Relaxed crystal structures

Zr3Ti5N8 (R-3m), relaxed in r2SCAN:
{"group": "R-3m", "cell": {"a": 6.193, "c": 15.145}, "sites": [["Zr", "9d", 0.5, 0, 0.5], ["Ti", "3a", 0, 0, 0], ["Ti", "3b", 0, 0, 0.5], ["Ti", "9e", 0.5, 0, 0], ["N", "6c", 0, 0, 0.2558], ["N", "18h", 0.1628, 0.8372, 0.5872]]}
